Relaxed crystal structures

LiF (P63mc), relaxed in PBE0:
{"group": "P6_3mc", "cell": {"a": 3.089, "c": 4.832}, "sites": [["Li", "2b", "1/3", "2/3", 0], ["F", "2b", "1/3", "2/3", 0.3879]]}

NaLi2Cl3 (Cmc21), relaxed in r2SCAN:
{"group": "Cmc2_1", "cell": {"a": 12.369, "b": 7.148, "c": 6.19}, "sites": [["Li", "8b", 0.1708, 0.3357, 0], ["Na", "4a", 0, 0.1779, 0.4774], ["Cl", "8b", 0.1845, 0.3519, 0.3799], ["Cl", "4a", 0, 0.1962, 0.9225]]}

NaLi2Cl3 (Cmc21), relaxed in PBEsol:
{"group": "Cmc2_1", "cell": {"a": 12.402, "b": 7.201, "c": 6.036}, "sites": [["Li", "8b", 0.1707, 0.336, 0], ["Na", "4a", 0, 0.1773, 0.4709], ["Cl", "8b", 0.185, 0.3527, 0.3879], ["Cl", "4a", 0, 0.1964, 0.932]]}

NaLi2BrCl2 (Cmc21), relaxed in r2SCAN:
{"group": "Cmc2_1", "cell": {"a": 13.089, "b": 7.173, "c": 6.158}, "sites": [["Li", "8b", 0.1785, 0.3428, 0], ["Na", "4a", 0, 0.194, 0.4359], ["Cl", "8b", 0.1862, 0.3462, 0.3823], ["Br", "4a", 0, 0.2076, 0.9189]]}
